Relaxed crystal structures

Lu2AsBr2 (P-3m1), relaxed in rev-vdW-DF2:
{"group": "P-3m1", "cell": {"a": 3.955, "c": 9.729}, "sites": [["Lu", "2d", "1/3", "2/3", 0.1565], ["As", "1a", 0, 0, 0], ["Br", "2d", "1/3", "2/3", 0.6625]]}

Y2PBr2 (P-3m1), relaxed in rev-vdW-DF2:
{"group": "P-3m1", "cell": {"a": 3.973, "c": 9.762}, "sites": [["Y", "2d", "1/3", "2/3", 0.1558], ["P", "1a", 0, 0, 0], ["Br", "2d", "1/3", "2/3", 0.6586]]}

Lu2NCl2 (P-3m1), relaxed in rev-vdW-DF2:
{"group": "P-3m1", "cell": {"a": 3.48, "c": 9.064}, "sites": [["Lu", "2d", "1/3", "2/3", 0.1385], ["N", "1a", 0, 0, 0], ["Cl", "2d", "1/3", "2/3", 0.6686]]}

Sc2NCl2 (P-3m1), relaxed in rev-vdW-DF2:
{"group": "P-3m1", "cell": {"a": 3.34, "c": 8.814}, "sites": [["Sc", "2d", "1/3", "2/3", 0.1343], ["N", "1a", 0, 0, 0], ["Cl", "2d", "1/3", "2/3", 0.6751]]}

Lu2NBr2 (P-3m1), relaxed in rev-vdW-DF2:
{"group": "P-3m1", "cell": {"a": 3.548, "c": 9.544}, "sites": [["Lu", "2d", "1/3", "2/3", 0.1297], ["N", "1a", 0, 0, 0], ["Br", "2d", "1/3", "2/3", 0.6696]]}

Pt2Ga3 (P-3m1), relaxed in rev-vdW-DF2:
{"group": "P-3m1", "cell": {"a": 4.268, "c": 5.315}, "sites": [["Pt", "2d", "1/3", "2/3", 0.1675], ["Ga", "1a", 0, 0, 0], ["Ga", "2d", "1/3", "2/3", 0.6438]]}

Pt2Al3 (P-3m1), relaxed in rev-vdW-DF2:
{"group": "P-3m1", "cell": {"a": 4.217, "c": 5.231}, "sites": [["Pt", "2d", "1/3", "2/3", 0.1683], ["Al", "1a", 0, 0, 0], ["Al", "2d", "1/3", "2/3", 0.6472]]}

Pt2GaAl2 (P-3m1), relaxed in rev-vdW-DF2:
{"group": "P-3m1", "cell": {"a": 4.225, "c": 5.273}, "sites": [["Pt", "2d", "1/3", "2/3", 0.1748], ["Ga", "1a", 0, 0, 0], ["Al", "2d", "1/3", "2/3", 0.6478]]}

Pt2Al2Si (P-3m1), relaxed in rev-vdW-DF2:
{"group": "P-3m1", "cell": {"a": 4.145, "c": 5.357}, "sites": [["Pt", "2d", "1/3", "2/3", 0.1782], ["Si", "1a", 0, 0, 0], ["Al", "2d", "1/3", "2/3", 0.6448]]}
